Relaxed surfaces of Zr2S3 (Fddd)

Miller indices refer to the conventional cell with roughly a = 10.4 Å, b = 7.3 Å, c = 22.0 Å. A slab's termination, or an adsorbate's site, needn't be the most stable one. Unless it was free, the lattice is the bulk crystal's, which may come from another functional.

A (013) slab (48 S and 32 Zr atoms), relaxed in r2SCAN:
80
Lattice="10.2899 0 0 0 15.4755 0 0 0 22.8583" pbc="T T F"
S 3.94 1.303 7.16
S 1.205 9.041 7.16
S 6.496 3.817 7.307
S 9.068 6.554 7.28
S 8.939 11.555 7.307
S 6.366 14.291 7.28
S 8.926 1.158 7.521
S 1.375 3.994 7.48
S 3.928 6.416 7.476
S 6.509 8.896 7.521
S 3.77 11.732 7.48
S 1.217 14.153 7.476
Zr 6.404 1.324 7.786
Zr 3.918 3.831 7.827
Zr 6.51 6.329 7.797
Zr 1.338 6.48 7.789
Zr 9.031 9.062 7.786
Zr 1.227 11.569 7.827
Zr 8.925 14.067 7.797
Zr 3.806 14.217 7.789
Zr 6.353 3.959 9.929
Zr 9.082 11.697 9.929
Zr 9.125 1.219 10.075
S 1.368 1.312 10.085
S 9.058 3.827 10.148
Zr 1.411 3.924 10.079
S 3.777 9.05 10.085
Zr 6.31 8.957 10.075
S 6.377 11.565 10.148
Zr 3.734 11.661 10.079
S 6.472 1.341 10.211
S 1.201 6.54 10.178
Zr 3.847 6.461 10.168
S 8.963 9.079 10.211
Zr 1.298 14.199 10.168
S 3.944 14.278 10.178
S 3.885 3.82 10.299
S 6.489 6.456 10.265
S 1.26 11.558 10.299
S 8.946 14.194 10.265
S 3.885 1.332 12.559
S 6.472 3.811 12.647
S 8.946 6.433 12.594
S 1.26 9.07 12.559
S 8.963 11.548 12.647
S 6.489 14.171 12.594
S 9.058 1.324 12.71
S 3.944 6.35 12.68
Zr 1.298 6.428 12.69
S 6.377 9.062 12.71
S 1.201 14.087 12.68
Zr 3.847 14.166 12.69
Zr 1.411 1.228 12.78
S 1.368 3.84 12.773
Zr 9.125 3.933 12.783
Zr 3.734 8.966 12.78
S 3.777 11.578 12.773
Zr 6.31 11.67 12.783
Zr 6.353 1.193 12.929
Zr 9.082 8.931 12.929
Zr 3.918 1.321 15.032
Zr 1.227 9.058 15.032
Zr 6.404 3.828 15.072
Zr 3.806 6.41 15.069
Zr 8.925 6.561 15.061
Zr 9.031 11.566 15.072
Zr 1.338 14.148 15.069
Zr 6.51 14.298 15.061
S 8.926 3.994 15.337
S 6.509 11.731 15.337
S 1.375 1.158 15.378
S 1.217 6.474 15.382
S 3.77 8.896 15.378
S 3.928 14.212 15.382
S 6.496 1.335 15.551
S 6.366 6.336 15.578
S 8.939 9.073 15.551
S 9.068 14.074 15.578
S 3.94 3.849 15.698
S 1.205 11.586 15.698

A (100) slab (24 S and 16 Zr atoms), relaxed in r2SCAN:
40
Lattice="7.3046 0 0 -3.6523 10.9288 0 0 0 22.8166" pbc="T T F"
S 6.311 0.995 7.171
S -0.833 4.47 7.171
S 2.76 0.926 7.428
S 2.718 4.538 7.428
S -0.779 8.229 7.536
S 2.605 8.164 7.536
Zr 0.91 2.673 7.771
Zr 4.568 2.791 7.771
Zr 0.887 6.285 7.8
Zr 0.939 10.109 7.8
S 4.645 6.29 10.036
S -2.819 10.103 10.036
Zr 2.701 0.867 10.121
Zr 2.778 4.598 10.121
Zr -1.061 8.229 10.133
Zr 2.887 8.164 10.133
S 0.872 2.737 10.177
S 4.606 2.727 10.177
S 0.892 6.384 10.236
S 0.934 10.01 10.236
S 6.37 0.919 12.581
S -0.892 4.545 12.581
S -0.872 8.192 12.64
S 2.698 8.202 12.64
Zr 1.061 2.699 12.684
Zr 4.417 2.765 12.684
Zr 4.527 6.331 12.696
Zr -2.701 10.062 12.696
S 2.819 0.826 12.781
S 2.66 4.638 12.781
Zr 6.366 0.82 15.017
Zr -0.887 4.644 15.017
Zr 2.737 8.138 15.045
Zr -0.91 8.255 15.045
S 0.779 2.7 15.28
S 4.699 2.765 15.28
S 4.587 6.39 15.389
S -2.76 10.003 15.389
S 0.833 6.459 15.646
S 0.994 9.934 15.646

A (111) slab (24 S and 16 Zr atoms), relaxed in r2SCAN:
40
Lattice="6.3095 0 0 -2.1141 11.3273 0 0 0 26.9608" pbc="T T F"
S -0.9 5.451 7.398
S -1.616 9.003 8.508
Zr -0.536 3.519 8.839
S 1.632 10.776 8.907
S 0.579 1.323 9.25
Zr -0.813 6.799 9.467
S 3.62 3.073 9.864
Zr 2.753 8.858 10.088
Zr -0.503 10.593 10.309
S 0.608 4.901 10.503
Zr 4.757 0.931 10.797
S 3.505 6.557 10.917
S 0.479 8.28 11.204
Zr 1.577 2.619 11.341
Zr 4.702 4.473 11.857
S 3.73 10.142 11.912
S 2.629 0.436 12.284
S 5.803 2.255 12.789
Zr 4.749 7.892 12.863
S 2.552 4.025 13.258
S -0.438 5.736 13.703
Zr 3.674 1.869 14.097
S 2.62 7.506 14.172
S -0.515 9.326 14.677
S 2.579 10.946 15.049
Zr 3.721 5.288 15.104
Zr 0.537 7.143 15.619
S 1.635 1.482 15.757
S 4.918 3.204 16.043
Zr 3.667 8.83 16.164
S 1.506 4.86 16.458
Zr 0.503 10.496 16.652
Zr 5.67 0.904 16.873
S 4.803 6.688 17.097
Zr 2.927 2.963 17.494
S 1.536 8.438 17.711
Zr 2.651 6.242 18.122
S -1.632 10.313 18.054
S 3.73 0.758 18.453
S 3.015 4.31 19.562

A (001) slab (12 S and 8 Zr atoms), relaxed in r2SCAN:
20
Lattice="6.3095 0 0 -2.0812 5.9564 0 0 0 24.2777" pbc="T T F"
S 0.428 3.052 7.545
S 2.76 5.882 7.545
Zr -1.561 4.467 8.039
Zr -0.52 1.489 9.416
Zr 1.594 4.467 9.439
S 1.673 0.117 9.491
S 3.596 2.861 9.491
S 4.712 0.056 11.252
S 0.557 2.922 11.252
Zr -1.561 4.467 11.264
S 1.558 0.056 13.025
S 3.711 2.922 13.025
Zr 1.594 4.467 13.013
S 4.827 0.117 14.787
S 0.441 2.861 14.787
Zr -1.561 4.467 14.839
Zr 2.634 1.489 14.861
Zr 1.594 4.467 16.239
S 3.583 3.052 16.732
S -0.395 5.882 16.732

A (211) slab (60 S and 40 Zr atoms), relaxed in r2SCAN:
100
Lattice="11.5229 0 0 4.6305 17.2588 0 0 0 26.8142" pbc="T T F"
S 5.519 0.959 7.258
S 14.763 14.189 7.53
S 9.096 0.515 8.265
S 6.896 13.447 8.277
Zr 3.51 0.398 8.56
S 10.506 12.315 8.665
Zr 12.796 13.316 8.73
S 5.764 16.896 8.669
Zr 11.404 17.114 9.04
Zr 4.662 12.78 9.203
S 6.626 6.795 9.31
S 11.412 2.993 9.542
S 9.342 15.76 9.634
Zr 15.121 15.915 9.559
S 13.943 11.469 9.69
Zr 8.209 11.846 9.821
S 3.457 2.207 10.226
S 10.26 6.458 10.297
S 5.894 10.851 10.314
Zr 6.943 15.199 10.275
Zr 9.333 1.845 10.372
S 12.662 15.112 10.366
Zr 11.505 10.822 10.565
Zr 4.695 6.324 10.713
Zr 1.171 1.129 10.856
S 2.313 5.561 10.863
S 9.153 9.808 10.854
S 6.926 1.274 11.072
Zr 7.97 5.781 11.123
S 4.607 14.269 11.169
Zr 11.566 4.607 11.545
Zr 4.577 0.258 11.587
S 12.756 8.906 11.571
S 10.43 0.175 11.748
S 5.852 4.453 11.787
S 8.123 13.328 11.766
S 9.162 3.731 12.186
Zr 3.433 3.646 12.329
Zr 10.396 8.181 12.28
S 4.603 8.069 12.385
Zr 5.749 12.382 12.361
S 11.629 12.371 12.431
S 6.907 16.586 12.385
Zr 12.677 16.569 12.55
S 1.07 2.754 12.959
Zr 9.284 11.357 13.015
Zr 2.221 7.162 13.054
S 8.071 7.165 13.15
S 3.518 11.383 13.134
S 10.343 15.72 13.101
S 4.652 1.825 13.713
S 11.478 6.162 13.68
S 6.924 10.38 13.665
Zr 5.712 6.188 13.799
Zr 12.775 10.383 13.76
S 13.926 14.792 13.855
Zr 2.319 0.976 14.264
S 8.089 0.959 14.429
S 3.367 5.175 14.383
S 10.393 9.477 14.43
Zr 9.246 5.163 14.454
Zr 4.6 9.364 14.534
Zr 11.562 13.899 14.485
S 5.834 13.814 14.628
S 6.873 4.217 15.049
S 9.143 13.092 15.027
S 11.458 0.112 15.066
Zr 5.789 0.029 15.227
S 13.763 8.639 15.243
Zr 14.952 12.938 15.269
S 10.388 3.277 15.646
Zr 7.026 11.764 15.691
S 8.07 16.271 15.742
S 5.843 7.737 15.96
S 12.683 11.985 15.952
Zr 13.825 16.416 15.958
Zr 10.3 11.221 16.101
Zr 3.49 6.724 16.249
S 2.334 2.433 16.449
Zr 5.663 15.7 16.442
Zr 8.053 2.346 16.539
S 9.101 6.694 16.5
S 4.736 11.087 16.517
S 11.539 15.338 16.588
Zr 6.787 5.699 16.993
S 12.575 6.076 17.124
S 5.654 1.785 17.18
Zr 11.397 1.63 17.256
S 15.107 14.553 17.272
S 8.369 10.751 17.504
Zr 10.333 4.765 17.611
Zr 3.592 0.431 17.774
S 9.231 0.649 18.145
Zr 2.2 4.229 18.084
S 4.489 5.23 18.149
Zr 11.486 17.148 18.254
S 8.1 4.099 18.537
S 5.9 17.03 18.549
S 11.755 3.356 19.284
S 9.477 16.587 19.556

A (311) slab (48 S and 32 Zr atoms), relaxed in r2SCAN:
80
Lattice="11.5229 0 0 3.4729 11.5958 0 0 0 29.023" pbc="T T F"
S 7.895 7.334 7.002
S 11.542 6.981 8.084
S 3.534 6.007 8.335
Zr 5.93 6.78 8.332
Zr 9.229 6.099 8.71
S 7.04 4.741 9.141
Zr 12.882 5.064 9.239
S 10.505 4.057 9.5
S 2.435 2.807 9.624
S 13.772 9.259 9.713
Zr 4.625 4.127 9.759
S 5.623 1.7 10.145
S 5.843 8.299 10.245
Zr 11.714 8.015 10.384
Zr 3.526 7.19 10.753
S 9.286 7.361 10.859
S 9.161 0.934 11.051
Zr 3.397 1.066 11.259
Zr 7.05 6.19 11.39
S 4.629 11.551 11.447
S 12.799 6.116 11.514
Zr 6.871 0.215 11.728
Zr 10.379 5.134 11.878
S 4.664 5.152 11.95
S 8.102 10.542 12.024
Zr 13.962 10.452 11.976
S 8.027 4.102 12.303
Zr 5.742 9.405 12.543
S 11.478 9.582 12.458
S 11.661 3.144 12.764
S 3.401 8.444 13.109
Zr 9.332 2.247 13.301
S 3.486 2.154 13.41
S 7.002 7.489 13.672
Zr 1.143 1.118 13.867
S 6.931 1.138 13.963
Zr 4.65 6.496 14.021
S 10.414 6.394 14.149
S 10.33 0.049 14.314
Zr 4.618 0 14.495
Zr 8.062 5.387 14.528
S 2.351 5.339 14.709
S 5.739 10.589 14.874
Zr 11.503 10.487 15.002
S 5.749 4.249 15.06
Zr 11.538 4.269 15.156
S 9.151 9.493 15.351
S 9.194 3.233 15.613
Zr 3.348 3.14 15.722
S 12.752 8.539 15.914
S 1.019 2.243 16.259
Zr 10.412 7.578 16.48
S 4.676 7.401 16.564
S 4.653 1.285 16.72
S 8.051 6.441 16.999
Zr 2.192 6.531 17.047
S 8.017 0.235 17.073
Zr 2.302 0.253 17.145
Zr 5.809 5.172 17.295
S 3.354 10.867 17.509
S 11.525 5.432 17.576
Zr 9.103 10.792 17.633
Zr 9.284 4.321 17.764
S 3.52 4.453 17.971
S 6.867 9.622 18.164
Zr 12.627 9.793 18.27
Zr 4.44 8.968 18.639
S 10.31 8.684 18.778
S 7.058 3.687 18.878
Zr 8.055 1.26 19.264
S 2.381 7.724 19.31
S 10.246 2.58 19.399
S 2.176 1.33 19.523
Zr 11.321 0.323 19.784
S 5.64 0.646 19.882
Zr 6.924 10.884 20.313
Zr 10.224 10.202 20.691
S 12.619 10.976 20.688
S 4.611 10.002 20.938
S 8.258 9.648 22.021

A (110) slab (48 S and 32 Zr atoms), relaxed in r2SCAN:
80
Lattice="6.3095 0 0 0 21.8576 0 0 0 27.0232" pbc="T T F"
S 0.685 0.965 7.514
S 4.35 6.493 7.516
S 1.196 15.364 7.516
S 3.84 20.893 7.514
S 3.705 2.791 7.587
S 0.551 19.067 7.587
Zr 4.902 0.94 8.907
Zr 1.747 20.918 8.907
Zr 1.789 2.536 9.202
Zr 4.484 4.63 9.164
Zr 1.33 17.228 9.164
Zr 4.943 19.322 9.202
Zr 4.708 7.955 9.411
Zr 1.553 13.903 9.411
S 5.786 9.99 10.39
S 2.631 11.868 10.39
S 5.826 2.802 10.468
S 2.57 8.172 10.535
S 5.725 13.686 10.535
S 2.671 19.056 10.468
S 2.794 0.771 10.575
S 2.476 4.503 10.617
S 5.63 17.354 10.617
S 5.949 21.086 10.575
S 5.883 6.222 10.656
S 2.728 15.635 10.656
Zr 3.625 10.138 11.979
Zr 0.47 11.719 11.979
Zr 3.742 2.699 12.108
Zr 3.649 6.239 12.052
Zr 0.519 8.197 12.058
Zr 3.673 13.66 12.058
Zr 0.494 15.619 12.052
Zr 0.588 19.159 12.108
S 4.834 0.863 13.466
S 1.655 2.699 13.544
S 4.848 4.568 13.494
S 1.494 6.36 13.53
S 4.688 8.23 13.479
S 1.533 13.627 13.479
S 4.649 15.497 13.53
S 1.693 17.289 13.494
S 4.809 19.159 13.544
S 1.679 20.994 13.466
S 1.509 10.066 13.557
S 4.663 11.792 13.557
Zr 2.6 8.23 14.915
Zr 5.755 13.627 14.915
Zr 2.718 0.791 15.044
Zr 5.824 2.731 14.965
Zr 2.694 4.69 14.972
Zr 5.848 17.167 14.972
Zr 2.669 19.126 14.965
Zr 5.873 21.067 15.044
S 0.459 4.706 16.367
S 3.867 6.425 16.407
S 3.549 10.158 16.448
S 0.394 11.7 16.448
S 0.712 15.432 16.407
S 3.614 17.151 16.367
S 3.772 2.757 16.488
S 0.618 19.101 16.488
S 0.557 0.939 16.634
S 0.517 8.127 16.555
S 3.672 13.73 16.555
S 3.711 20.918 16.634
Zr 1.635 2.974 17.612
Zr 4.79 18.883 17.612
Zr 4.554 8.393 17.821
Zr 1.399 13.465 17.821
Zr 1.858 6.299 17.859
Zr 5.013 15.558 17.859
Zr 1.44 9.989 18.117
Zr 4.595 11.868 18.117
S 2.637 8.138 19.437
S 5.792 13.72 19.437
S 1.992 4.436 19.507
S 5.657 9.964 19.509
S 2.502 11.893 19.509
S 5.147 17.422 19.507
